Relaxed surfaces of BaV8O21 (P-1)

Miller indices refer to the conventional cell with roughly a = 7.2 Å, b = 7.9 Å, c = 15.2 Å, alpha = 89.8°, beta = 90.0°, gamma = 76.7°. A slab's termination, or an adsorbate's site, needn't be the most stable one. Unless it was free, the lattice is the bulk crystal's, which may come from another functional.

A (011) slab (4 Ba, 84 O and 32 V atoms), relaxed in RPBE:
120
Lattice="7.1728 0 0 1.7237 16.9495 0 0 0 29.2008" pbc="T T F"
O 3.545 14.484 7.839
O 7.197 14.483 7.751
O 5.309 16.443 7.86
O 1.719 16.464 7.929
O 1.736 12.557 8.293
O 5.339 12.569 8.262
V 5.575 14.57 8.341
O 1.741 1.645 8.382
O 5.37 1.634 8.408
V 1.934 14.534 8.386
V 3.549 0.986 8.737
V 7.139 1.003 8.754
O 1.882 5.106 8.758
O 5.225 5.117 8.828
O 3.557 3.073 8.886
O 7.141 3.183 8.89
O 1.921 9.957 9.122
O 5.155 10.004 9.147
V 1.771 3.561 9.24
V 5.341 3.561 9.281
Ba 3.601 7.783 9.523
V 1.764 11.507 9.642
V 5.312 11.566 9.638
O 5.67 14.696 9.929
O 1.953 14.709 10.002
O 7.131 11.739 10.205
O 3.534 11.958 10.219
O 3.538 0.575 10.276
O 7.15 0.604 10.33
O 1.776 3.515 11.012
O 5.336 3.483 11.035
O 3.553 6.16 11.717
O 7.159 6.162 11.744
O 1.761 11.65 11.69
O 5.331 11.845 11.693
O 3.42 8.977 11.918
O 6.775 8.952 11.986
V 3.536 12.116 12.214
V 7.152 12.06 12.206
Ba 1.736 15.893 12.502
O 1.728 1.432 12.75
O 7.285 13.613 12.661
O 3.419 13.658 12.707
O 5.414 1.406 12.778
V 1.772 3.042 12.752
V 5.356 3.015 12.811
O 3.557 3.507 13.019
O 7.144 3.56 13.006
V 3.563 5.731 13.278
V 7.147 5.712 13.269
V 3.351 9.212 13.524
O 1.775 5.179 13.592
O 5.337 5.194 13.578
V 6.891 9.172 13.558
O 3.565 11.106 13.666
O 7.099 11.095 13.67
O 1.709 9.211 13.968
O 3.554 7.267 14.129
O 7.123 7.26 14.183
O 5.266 9.263 14.18
O 7.22 0.864 15.021
O 5.363 2.867 15.017
O 1.759 2.861 15.072
O 3.604 0.916 15.233
O 3.472 15.971 15.535
O 7.11 15.981 15.531
V 5.595 0.955 15.643
O 3.539 4.948 15.609
O 7.149 4.934 15.622
V 1.963 0.915 15.677
V 1.75 4.396 15.922
V 5.338 4.415 15.932
O 1.757 6.621 16.182
O 5.342 6.567 16.195
V 3.541 7.085 16.448
V 7.13 7.112 16.39
O 7.072 8.722 16.423
O 3.585 8.696 16.451
O 3.618 13.419 16.494
O 6.925 13.463 16.539
Ba 5.3 11.184 16.699
V 3.5 14.96 16.987
V 7.057 15.017 16.995
O 5.711 1.175 17.215
O 1.893 1.151 17.283
O 1.76 3.967 17.484
O 5.327 3.966 17.456
O 1.705 15.232 17.507
O 5.275 15.426 17.511
O 3.537 6.612 18.189
O 7.15 6.644 18.166
O 5.336 9.524 18.87
O 1.775 9.553 18.925
O 3.503 15.118 18.982
O 7.078 15.337 18.996
O 5.084 12.368 19.199
O 1.367 12.381 19.272
V 1.725 15.511 19.563
V 5.273 15.57 19.559
Ba 1.712 2.344 19.678
V 7.145 6.567 19.92
V 3.542 6.566 19.961
O 0.158 0.123 20.054
O 3.392 0.171 20.079
O 5.345 6.944 20.311
O 1.756 7.054 20.314
O 3.431 5.022 20.443
O 7.261 5.01 20.373
V 5.347 9.124 20.446
V 1.764 9.142 20.464
O 3.572 8.483 20.819
O 7.116 8.494 20.793
V 5.103 12.543 20.815
V 1.462 12.507 20.859
O 1.698 14.508 20.939
O 5.301 14.52 20.908
O 1.727 10.634 21.341
O 5.318 10.613 21.271
O 3.492 12.593 21.362
O 7.013 12.594 21.45

A (011) slab with H added as an adsorbate (4 Ba, 1 H, 84 O and 32 V atoms, net moment 0.3 μB), relaxed in RPBE with the first 89 atoms held:
121
Lattice="7.1728 0 0 1.7237 16.9495 0 0 0 29.2008" pbc="T T F"
O 7.197 14.483 6.501
O 3.545 14.484 6.589
O 5.309 16.443 6.61
O 1.719 16.464 6.679
O 1.736 12.557 7.043
O 5.339 12.569 7.012
O 1.741 1.645 7.132
V 1.934 14.534 7.136
V 5.575 14.57 7.091
O 5.37 1.634 7.158
V 3.549 0.986 7.487
V 7.139 1.003 7.504
O 1.882 5.106 7.508
O 3.557 3.073 7.636
O 7.141 3.183 7.64
O 5.225 5.117 7.578
O 1.921 9.957 7.872
O 5.155 10.004 7.897
V 1.771 3.561 7.99
V 5.341 3.561 8.031
Ba 3.601 7.783 8.273
V 1.764 11.507 8.392
V 5.312 11.566 8.388
O 5.67 14.696 8.679
O 1.953 14.709 8.752
O 3.538 0.575 9.026
O 7.131 11.739 8.955
O 3.534 11.958 8.969
O 7.15 0.604 9.08
O 1.776 3.515 9.762
O 5.336 3.483 9.785
O 1.761 11.65 10.44
O 5.331 11.845 10.443
O 3.553 6.16 10.467
O 7.159 6.162 10.494
O 3.42 8.977 10.668
O 6.775 8.952 10.736
V 3.536 12.116 10.964
V 7.152 12.06 10.956
Ba 1.736 15.893 11.252
O 7.285 13.613 11.411
O 1.728 1.432 11.5
O 5.414 1.406 11.528
V 1.772 3.042 11.502
O 3.419 13.658 11.457
V 5.356 3.015 11.561
O 3.557 3.507 11.769
O 7.144 3.56 11.756
V 3.563 5.731 12.028
V 7.147 5.712 12.019
O 1.775 5.179 12.342
O 5.337 5.194 12.328
V 3.351 9.212 12.274
V 6.891 9.172 12.308
O 3.565 11.106 12.416
O 7.099 11.095 12.42
O 1.709 9.211 12.718
O 3.554 7.267 12.879
O 7.123 7.26 12.933
O 5.266 9.263 12.93
O 7.22 0.864 13.771
O 1.759 2.861 13.822
O 5.363 2.867 13.767
O 3.604 0.916 13.983
O 3.472 15.971 14.285
O 7.11 15.981 14.281
V 1.963 0.915 14.427
V 5.595 0.955 14.393
O 3.539 4.948 14.359
O 7.149 4.934 14.372
V 1.75 4.396 14.672
V 5.338 4.415 14.682
O 1.757 6.621 14.932
O 5.342 6.567 14.945
V 7.13 7.112 15.14
V 3.541 7.085 15.198
O 3.585 8.696 15.201
O 7.072 8.722 15.173
O 3.618 13.419 15.244
O 6.925 13.463 15.289
Ba 5.3 11.184 15.449
V 3.5 14.96 15.737
V 7.057 15.017 15.745
O 1.893 1.151 16.033
O 5.711 1.175 15.965
O 1.76 3.967 16.234
O 5.327 3.966 16.206
O 1.705 15.232 16.257
O 5.275 15.426 16.261
O 3.544 6.609 17.007
O 7.135 6.634 16.985
O 5.331 9.486 17.698
O 3.498 15.097 17.745
O 1.756 9.498 17.777
O 7.083 15.31 17.756
O 5.136 12.313 18.036
O 1.502 12.354 18.113
V 1.725 15.535 18.277
V 5.272 15.544 18.317
Ba 1.768 2.48 18.393
V 3.562 6.456 18.719
V 7.119 6.451 18.683
O 0.153 0.136 18.754
O 3.402 0.13 18.852
O 3.404 4.88 19.115
O 7.277 4.868 19.053
O 5.343 6.861 19.136
O 1.747 6.98 19.107
V 1.75 8.934 19.253
V 5.34 9.064 19.261
O 3.551 8.429 19.639
O 7.122 8.453 19.624
V 5.157 12.512 19.643
V 1.551 12.649 19.676
O 1.688 14.535 19.709
O 5.306 14.481 19.673
O 5.313 10.549 20.104
O 3.5 12.573 20.204
O 1.751 10.534 20.284
O 7.063 12.575 20.254
H 1.839 10.439 21.247

A (011) slab with H added as an adsorbate (4 Ba, 1 H, 84 O and 32 V atoms, net moment 0.4 μB), relaxed in RPBE with the first 89 atoms held:
121
Lattice="7.1728 0 0 1.7237 16.9495 0 0 0 29.2008" pbc="T T F"
O 7.197 14.483 6.501
O 3.545 14.484 6.589
O 5.309 16.443 6.61
O 1.719 16.464 6.679
O 1.736 12.557 7.043
O 5.339 12.569 7.012
O 1.741 1.645 7.132
V 1.934 14.534 7.136
V 5.575 14.57 7.091
O 5.37 1.634 7.158
V 3.549 0.986 7.487
V 7.139 1.003 7.504
O 1.882 5.106 7.508
O 3.557 3.073 7.636
O 7.141 3.183 7.64
O 5.225 5.117 7.578
O 1.921 9.957 7.872
O 5.155 10.004 7.897
V 1.771 3.561 7.99
V 5.341 3.561 8.031
Ba 3.601 7.783 8.273
V 1.764 11.507 8.392
V 5.312 11.566 8.388
O 5.67 14.696 8.679
O 1.953 14.709 8.752
O 3.538 0.575 9.026
O 7.131 11.739 8.955
O 3.534 11.958 8.969
O 7.15 0.604 9.08
O 1.776 3.515 9.762
O 5.336 3.483 9.785
O 1.761 11.65 10.44
O 5.331 11.845 10.443
O 3.553 6.16 10.467
O 7.159 6.162 10.494
O 3.42 8.977 10.668
O 6.775 8.952 10.736
V 3.536 12.116 10.964
V 7.152 12.06 10.956
Ba 1.736 15.893 11.252
O 7.285 13.613 11.411
O 1.728 1.432 11.5
O 5.414 1.406 11.528
V 1.772 3.042 11.502
O 3.419 13.658 11.457
V 5.356 3.015 11.561
O 3.557 3.507 11.769
O 7.144 3.56 11.756
V 3.563 5.731 12.028
V 7.147 5.712 12.019
O 1.775 5.179 12.342
O 5.337 5.194 12.328
V 3.351 9.212 12.274
V 6.891 9.172 12.308
O 3.565 11.106 12.416
O 7.099 11.095 12.42
O 1.709 9.211 12.718
O 3.554 7.267 12.879
O 7.123 7.26 12.933
O 5.266 9.263 12.93
O 7.22 0.864 13.771
O 1.759 2.861 13.822
O 5.363 2.867 13.767
O 3.604 0.916 13.983
O 3.472 15.971 14.285
O 7.11 15.981 14.281
V 1.963 0.915 14.427
V 5.595 0.955 14.393
O 3.539 4.948 14.359
O 7.149 4.934 14.372
V 1.75 4.396 14.672
V 5.338 4.415 14.682
O 1.757 6.621 14.932
O 5.342 6.567 14.945
V 7.13 7.112 15.14
V 3.541 7.085 15.198
O 3.585 8.696 15.201
O 7.072 8.722 15.173
O 3.618 13.419 15.244
O 6.925 13.463 15.289
Ba 5.3 11.184 15.449
V 3.5 14.96 15.737
V 7.057 15.017 15.745
O 1.893 1.151 16.033
O 5.711 1.175 15.965
O 1.76 3.967 16.234
O 5.327 3.966 16.206
O 1.705 15.232 16.257
O 5.275 15.426 16.261
O 3.536 6.596 16.968
O 7.145 6.639 16.969
O 1.779 9.579 17.707
O 5.326 9.555 17.651
Ba 7.282 2.61 17.829
O 3.52 15.105 17.775
O 7.055 15.189 17.796
O 1.425 12.381 18.113
O 5.131 12.391 18.087
V 5.287 15.577 18.246
V 1.721 15.446 18.332
O 3.495 0.14 18.732
V 3.536 6.574 18.719
V 7.143 6.58 18.685
O 0.038 0.068 18.793
O 7.148 4.997 19.13
O 5.35 7.035 19.067
O 1.741 7.056 19.09
O 3.529 5.057 19.24
V 1.764 9.132 19.234
V 5.342 9.077 19.196
O 3.562 8.509 19.588
O 7.117 8.526 19.557
V 5.14 12.379 19.71
V 1.502 12.467 19.704
O 1.729 14.504 19.747
O 5.284 14.569 19.837
O 1.734 10.627 20.15
O 5.315 10.575 20.111
O 3.522 12.58 20.261
O 7.03 12.595 20.285
H 4.793 14.952 20.584

A (101) slab (4 Ba, 84 O and 32 V atoms), relaxed in r2SCAN with the first 47 atoms held:
120
Lattice="7.7451 0 0 -1.3656 16.4031 0 0 0 28.3197" pbc="T T F"
O 5.629 9.796 11.929
V -0.287 10.862 11.947
O 0.347 2.978 11.997
O 1.056 12.008 12.139
O 3.131 4.635 12.281
V 2.399 13.153 12.33
O 4.228 14.22 12.349
O 3.06 9.508 12.479
O 6.682 7.531 12.554
V 4.197 10.57 12.671
O 5.241 2.94 12.822
V 7.019 3.851 12.793
O 5.968 12.191 12.968
O 1.764 14.392 13.124
O 0.09 5.293 13.319
O 6.742 0.133 13.412
V 3.964 15.835 13.39
O 3.197 12.102 13.644
O -0.273 10.44 13.766
V 6.709 6.687 14.024
O 5.292 5.949 14.148
O 4.206 0.81 14.172
O 1.162 8.131 14.342
O 6.854 3.083 14.495
O 4.712 10.372 14.463
V 5.028 2.279 14.571
V 6.452 11.979 14.746
Ba 2.578 5.66 14.807
O 3.84 14.948 14.874
O -0.145 13.055 14.97
O 6.428 8.325 15.06
V 0.52 9.401 15.083
O 3.93 3.262 15.187
O 1.863 10.543 15.275
O 1.162 1.421 15.362
V 3.206 11.685 15.467
O 5.043 12.761 15.489
O 3.871 8.031 15.58
O -0.114 6.138 15.675
Ba 1.148 15.426 15.743
V 5.019 9.107 15.803
V 0.064 2.404 15.978
O 5.983 1.599 16.054
O 6.76 10.714 16.086
O 2.565 12.954 16.207
O 0.886 3.872 16.378
O 6.179 15.137 16.401
O 4.677 14.477 7.232
O 2.996 3.695 7.818
O 5.346 5.595 7.912
O 2.077 14.824 8.013
O 2.511 6.335 8.125
O 5.434 11.463 8.221
V 3.633 5.14 8.254
O 0.394 10.917 8.314
O 3.053 12.613 8.506
O -0.253 13.573 8.597
V 3.839 14.455 8.552
V -0.757 11.918 8.816
Ba 1.221 8.4 8.994
O 7.267 4.196 9.109
O 3.761 16.243 9.107
O 3.23 10.095 9.153
V 3.976 11.504 9.337
V 1.023 14.601 9.33
Ba 1.22 2.224 9.516
V 6.156 5.29 9.522
O 6.263 9.039 9.475
O 0.468 16.095 9.698
O 4.968 13.788 9.821
O 4.239 4.861 9.935
O 6.975 6.698 10.016
V 4.99 0.96 10.407
O 6.463 1.601 10.487
O 3.755 2.373 10.588
O 4.395 7.613 10.647
O 6.691 11.875 10.581
O 2.008 13.906 10.592
V 5.881 8.178 10.824
O 3.895 11.809 11.197
O 0.435 9.615 11.26
O 5.99 4.654 11.425
V 4.287 3.839 11.496
V 5.584 13.437 11.514
O -0.966 14.448 11.671
O 4.595 0.058 11.777
V 4.733 14.467 16.471
O 5.843 4.699 16.846
O 0.583 8.965 16.847
O 3.985 10.548 16.806
V 7.308 5.23 17.077
O 2.031 6.455 17.28
O 3.705 15.807 17.27
O 5.406 8.778 17.622
O 7.558 1.943 17.744
V -0.196 10.385 17.783
V 5.852 0.887 17.879
O 0.985 11.397 17.934
O 4.737 13.575 18.001
O -0.411 6.858 18.139
O 1.807 0.247 18.489
O 4.708 1.757 18.491
V 1.368 7.277 18.481
O 2.616 8.683 18.627
V 3.979 9.671 18.581
O 6.224 11.255 18.731
O -0.268 4.469 18.873
V 0.676 1.202 19.107
V 4.975 12.343 19.237
O -0.015 9.101 19.288
O 3.581 11.2 19.339
O 6.897 0.347 19.359
V 6.353 8.042 19.367
O 1.587 6.158 19.777
O 1.349 2.616 19.936
O 4.898 8.99 19.915
V 0.854 4.399 20.11
O 6.506 7.084 20.606
O 5.265 12.985 20.644
O 0.086 4.489 21.473

A (11-1) slab (4 Ba, 84 O and 32 V atoms), relaxed in r2SCAN with the first 54 atoms held:
120
Lattice="9.2469 0 0 -3.9315 16.0157 0 0 0 28.5875" pbc="T T F"
O 2.385 0.169 12.018
O 0.598 14.454 11.986
O -0.177 11.773 12.149
O 0.426 1.602 12.286
V 3.856 2.012 12.378
O 7.747 3.641 12.41
Ba 5.891 5.845 12.411
O 4.136 8.003 12.423
O 1.654 9.275 12.498
O 4.807 3.262 12.622
V 2.136 15.761 12.627
V 0.968 12.696 12.72
O 7.191 1.081 12.951
V 0.236 5.482 13.182
V 8.314 2.417 13.275
O -3.603 14.915 13.28
O -0.451 8.902 13.404
V 1.279 0.15 13.523
O 6.314 10.174 13.479
Ba 4.559 12.332 13.491
O 2.703 14.536 13.492
O 4.709 0.559 13.616
O 1.38 6.404 13.753
O 2.75 1.993 13.884
O 0.605 3.724 13.916
O 1.806 11.513 14.013
O -1.133 5.709 14.219
V 1.066 9.956 14.161
O 0.154 13.465 14.323
V -1.958 9.34 14.429
O 6.648 7.727 14.514
O 0.326 1.225 14.697
O -1.462 15.525 14.673
O -2.35 12.896 14.941
O 7.619 2.675 14.983
V 1.814 3.096 15.076
O 5.732 4.707 15.058
O -0.47 10.489 15.107
V 4.013 0.828 15.314
O 2.773 4.313 15.307
O 1.901 9.16 15.265
V -1.092 13.759 15.433
O 5.135 2.162 15.641
V 7.431 6.58 15.849
O 7.497 0.01 15.975
V 6.257 3.495 15.968
O 4.438 11.179 16.017
V 8.456 1.227 16.206
O 6.809 9.85 16.175
O 0.607 15.632 16.224
O 2.651 1.648 16.299
O -0.559 7.443 16.341
O 0.697 3.098 16.585
O 7.801 4.814 16.609
O 1.236 13.659 6.87
O 1.712 7.784 7.939
V 1.788 13.902 8.336
O 3.433 14.685 8.391
O 4.364 11.188 8.785
O 2.31 5.349 9.112
O 1.984 12.237 9.106
V 2.336 7.119 9.229
O 0.592 14.666 9.24
O 2.54 0.531 9.642
O 0.633 2.474 9.577
Ba -0.685 11.709 9.654
O 3.764 7.982 9.793
V 3.509 11.774 9.985
V 4.174 14.814 9.983
O -3.831 15.888 10.104
V 1.28 1.387 10.534
O 4.589 13.13 10.486
O -1.533 13.955 10.562
V 2.292 4.494 10.724
O 1.554 7.693 10.739
O -0.737 9.227 10.673
V -0.579 15.266 10.78
O 2.938 15.302 10.953
O 2.647 2.762 11.119
O 3.713 10.363 11.125
O 4.69 0.929 11.25
V 3.143 8.717 11.407
O 0.842 4.844 11.466
O 3.433 5.318 11.504
O 2.305 12.437 11.699
V 0.055 8.314 11.761
O -0.692 6.792 11.878
O -0.269 12.499 16.686
O 5.047 13.962 16.811
V -0.908 10.953 16.882
O 6.147 6.898 17.004
O -1.661 14.499 17.079
V 5.198 10.464 17.242
O 7.594 2.345 17.3
O 0.422 0.521 17.434
O 5.429 4.054 17.528
Ba 1.8 7.703 17.593
O 4.354 8.893 17.623
V -3.196 14.773 17.728
O 0.116 10.083 17.76
O -2.421 11.517 17.9
V -0.354 4.015 18.01
V 1.805 1.95 18.056
O 0.616 5.309 18.117
O 2.888 3.464 18.34
O 3.796 6.171 18.344
V 5.616 7.75 18.423
V 4.17 4.521 18.558
O 6.665 8.929 18.653
O 4.53 11.329 18.68
O 2.457 0.866 19
O 0.494 2.724 18.98
O 7.677 4.451 19.323
V 5.95 12.195 19.321
O -3.298 13.95 19.349
O 5.953 6.797 19.868
O 4.877 4.315 20.162
V 6.457 5.135 20.357
O -2.83 11.632 20.712
O 6.898 5.097 21.865

A (01-3) slab (6 Ba, 126 O and 48 V atoms), relaxed in r2SCAN:
180
Lattice="7.1082 0 0 1.7945 27.2787 0 0 0 29.2645" pbc="T T F"
O 3.651 18.632 7.875
O 7.103 18.63 7.873
O 5.377 16.497 8.03
O 1.824 16.611 7.974
O 3.6 11.092 8.128
O 7.09 11.094 8.13
V 3.598 17.126 8.295
V 7.156 17.124 8.293
O 1.786 4.531 8.617
O 5.341 4.611 8.641
V 1.814 11.367 8.706
V 5.364 11.376 8.735
O 1.784 21.574 8.716
O 5.404 21.505 8.754
O 1.806 12.906 9.051
O 5.357 12.952 9.093
O 3.616 8.386 10.022
O 7.121 8.384 9.99
O 7.115 17.165 10.05
O 3.641 17.169 10.052
V 1.783 4.492 10.178
V 5.335 4.585 10.202
O 1.796 10.548 10.218
O 5.349 10.571 10.241
V 1.818 21.235 10.246
V 5.379 21.225 10.297
O 1.781 2.629 10.445
O 5.323 2.641 10.444
O 1.826 19.13 10.419
O 1.772 6.422 10.514
O 5.351 6.434 10.613
V 1.703 8.094 10.553
V 5.277 8.125 10.58
O 5.378 19.131 10.597
O 3.59 20.709 10.694
O 7.167 20.688 10.708
O 7.113 4.546 10.793
O 3.556 4.569 10.788
Ba 5.374 14.918 10.835
V 3.582 18.81 10.944
V 7.181 18.802 10.946
O 5.422 22.768 11.039
Ba 7.17 25.048 11.035
O 1.776 22.749 11.053
O 5.348 0.299 11.642
O 1.753 0.299 11.666
V 1.774 1.848 11.991
V 5.326 1.892 11.961
O 5.256 12.616 12.038
O 1.578 12.659 11.959
O 1.694 8.527 12.126
O 5.328 8.65 12.143
V 5.146 10.999 12.133
V 1.597 11.077 12.066
O 7.074 10.598 12.216
O 3.499 10.692 12.193
O 3.559 2.192 12.508
O 7.097 2.231 12.509
O 1.776 4.246 12.534
O 5.334 4.206 12.518
O 3.477 18.447 12.475
O 7.292 18.436 12.477
V 7.116 4.616 12.825
V 3.562 4.661 12.826
O 3.606 15.282 12.78
O 7.063 15.298 12.805
O 7.181 23.106 12.848
O 3.621 22.982 12.859
V 1.97 22.614 13.043
O 1.802 25.202 13.012
O 5.41 25.202 13.014
O 3.583 6.2 13.12
O 7.088 6.181 13.113
V 5.507 22.628 13.053
O 1.89 21.021 13.245
O 5.527 21.049 13.179
O 1.738 10.912 14.042
O 1.77 1.882 14.124
O 5.326 1.889 14.149
O 5.367 10.881 14.079
Ba 7.097 8.577 14.25
V 3.564 14.895 14.34
V 7.111 14.891 14.363
O 3.556 3.932 14.506
O 7.099 3.929 14.508
O 3.571 12.882 14.534
O 0 0 14.632
O 3.554 0 14.632
O 7.108 12.898 14.601
V 1.822 25.507 14.607
V 5.364 25.506 14.609
V 3.539 1.772 14.656
V 7.081 1.772 14.657
O 1.794 14.381 14.664
O 5.332 14.396 14.731
O 1.804 23.349 14.756
O 5.347 23.346 14.759
V 1.792 12.388 14.902
V 5.339 12.384 14.925
Ba 1.806 18.702 15.014
O 3.576 25.39 15.115
O 7.132 25.396 15.14
O 3.535 16.398 15.185
O 7.165 16.366 15.223
O 7.012 6.258 16.02
O 3.376 6.23 16.086
O 5.32 21.079 16.145
V 3.396 4.651 16.212
V 6.933 4.665 16.221
O 1.815 21.098 16.151
O 3.493 2.077 16.251
O 7.1 2.076 16.252
O 1.722 4.173 16.416
O 5.282 4.297 16.406
V 5.341 22.617 16.438
V 1.786 22.663 16.44
O 1.839 11.981 16.459
O 5.296 11.997 16.485
O 7.127 23.032 16.731
O 3.568 23.072 16.746
O 1.611 8.843 16.787
O 5.426 8.832 16.789
O 1.806 25.048 16.756
O 5.343 25.086 16.756
O 1.829 16.68 17.048
V 3.757 16.28 17.131
O 5.404 16.587 17.071
O 3.575 18.628 17.122
O 7.208 18.752 17.139
O 3.647 14.662 17.227
V 7.305 16.202 17.199
O 7.324 14.619 17.305
V 3.577 25.387 17.304
V 7.129 25.43 17.273
O 3.555 26.979 17.623
O 7.15 26.979 17.598
Ba 1.733 2.23 18.229
O 3.48 4.51 18.225
O 7.127 4.53 18.212
V 1.722 8.477 18.318
V 5.321 8.469 18.32
Ba 3.529 12.361 18.429
O 1.79 22.733 18.472
O 5.347 22.71 18.476
O 1.736 6.591 18.557
O 5.312 6.57 18.57
O 3.525 8.148 18.668
V 3.625 19.154 18.685
V 7.2 19.185 18.712
O 3.552 20.844 18.652
O 7.076 8.148 18.846
O 7.131 20.856 18.751
O 3.579 24.638 18.821
O 7.121 24.649 18.819
V 7.085 6.044 19.018
V 3.524 6.054 18.968
O 3.554 16.708 19.023
O 7.107 16.731 19.047
V 3.568 22.694 19.062
V 7.119 22.787 19.086
O 1.788 10.113 19.215
O 5.262 10.11 19.213
O 5.287 18.893 19.243
O 1.782 18.894 19.274
O 3.545 14.326 20.171
O 7.096 14.373 20.213
O 7.119 5.704 20.548
O 3.499 5.774 20.51
V 3.538 15.902 20.53
V 7.088 15.912 20.559
O 3.562 22.667 20.623
O 7.117 22.748 20.647
V 1.747 10.155 20.971
V 5.305 10.153 20.969
O 1.813 16.185 21.135
O 5.302 16.186 21.136
O 3.525 10.782 21.234
O 7.079 10.668 21.29
O 1.8 8.648 21.392
O 5.252 8.647 21.39

A (01-2) slab (4 Ba, 84 O and 32 V atoms), relaxed in r2SCAN with the first 40 atoms held:
120
Lattice="7.1082 0 0 -3.5546 21.3527 0 0 0 29.0048" pbc="T T F"
V 3.567 6.849 12.469
V -0.019 6.856 12.512
Ba 1.762 2.985 12.797
O 1.806 13.629 13.15
O -1.808 13.622 13.154
O 0.028 11.383 13.511
O 3.592 11.531 13.451
V -1.622 11.028 13.658
V 1.946 11.042 13.68
O -1.793 19.744 13.737
O 1.764 19.733 13.737
O -0.017 17.72 13.779
O 3.539 17.724 13.789
O -0.118 6.834 14.106
O 3.678 6.859 14.062
O 5.393 9.539 14.243
O 1.997 9.561 14.219
V -1.799 17.703 14.344
V 1.757 17.705 14.346
O -1.796 15.937 14.502
O 1.759 15.937 14.502
V -1.792 14.17 14.661
V 1.76 14.168 14.658
O 1.679 0.982 14.762
O 5.075 0.96 14.786
O 0.082 3.687 14.899
O 3.394 3.662 14.942
O -0.022 14.149 15.216
O 3.534 14.153 15.226
O -1.798 12.129 15.267
O 1.753 12.14 15.268
V -1.969 20.845 15.347
V 1.572 20.832 15.325
O 3.489 20.49 15.494
O -0.075 20.342 15.554
O 1.711 18.244 15.855
O -1.783 18.251 15.851
Ba 5.309 7.535 16.208
V -0.017 3.664 16.492
V 3.505 3.671 16.536
O 3.542 15.571 6.618
O 3.542 18.939 7.929
O -0.008 18.862 8.025
V 3.546 15.977 8.137
O -1.522 16.431 8.112
O 1.499 16.429 8.115
V -0.011 17.12 8.426
O 3.536 0.01 9.027
O 3.548 14.6 8.996
V 3.543 19.084 9.5
V -0.01 19.874 9.491
O 1.767 9.139 9.709
O 5.303 9.19 9.66
O -1.894 19.688 9.932
O 1.874 19.699 9.934
O 3.542 17.368 9.991
O -0.013 17.362 10.136
Ba 3.566 12.679 11.031
V 5.32 9.081 11.23
V 1.752 9.111 11.283
O -0.014 19.775 11.492
O -0.026 8.811 11.747
O 3.561 8.776 11.711
O 3.55 19.497 11.713
O 5.335 7.2 11.849
O 1.81 10.842 11.801
O 5.282 10.811 11.804
O 1.616 0.322 11.934
O 3.556 15.555 11.914
V -0.014 17.062 11.909
V 3.541 17.131 11.859
O 5.493 0.322 11.955
O -0.025 15.504 12.015
V -1.83 20.093 12.011
V 1.819 20.115 12.005
O 0.194 5.266 12.094
O 3.344 5.257 12.061
O 1.764 7.34 12.056
O -1.787 17.627 12.082
O 1.763 17.6 12.08
O -0.227 5.25 16.912
O 3.727 5.259 16.946
O -1.79 14.257 16.924
O 5.309 3.174 16.951
V -1.813 11.781 17.008
V 1.765 11.763 17.016
O 1.737 14.282 16.959
O 3.546 16.289 17.049
O -0.029 16.382 17.046
O 1.838 10.201 17.059
O 5.229 10.196 17.074
V 3.538 14.727 17.085
V -0.021 14.803 17.147
O 1.736 3.314 17.158
O 1.702 21.023 17.2
O -1.756 21.052 17.196
O -0.009 1.694 17.255
O 3.512 1.736 17.291
O 3.54 12.358 17.288
O -0.027 12.195 17.499
V 5.321 1.407 17.719
V 1.753 1.436 17.773
Ba -0.039 19.16 17.934
O -0.118 14.565 18.914
O 3.534 14.471 19.009
O 1.88 12.15 19.067
O -1.907 12.163 19.075
O 1.77 1.325 19.343
O 5.306 1.378 19.294
V 3.541 12.678 19.501
V -0.004 12.154 19.677
O 3.476 16.984 19.956
O 0.047 16.823 20.109
O -0.023 10.693 20.256
V -0.123 15.285 20.537
V 3.482 15.525 20.545
O 0.053 13.206 20.977
O 3.551 12.833 21.068
O 1.893 15.231 21.132
O -1.813 15.252 21.1
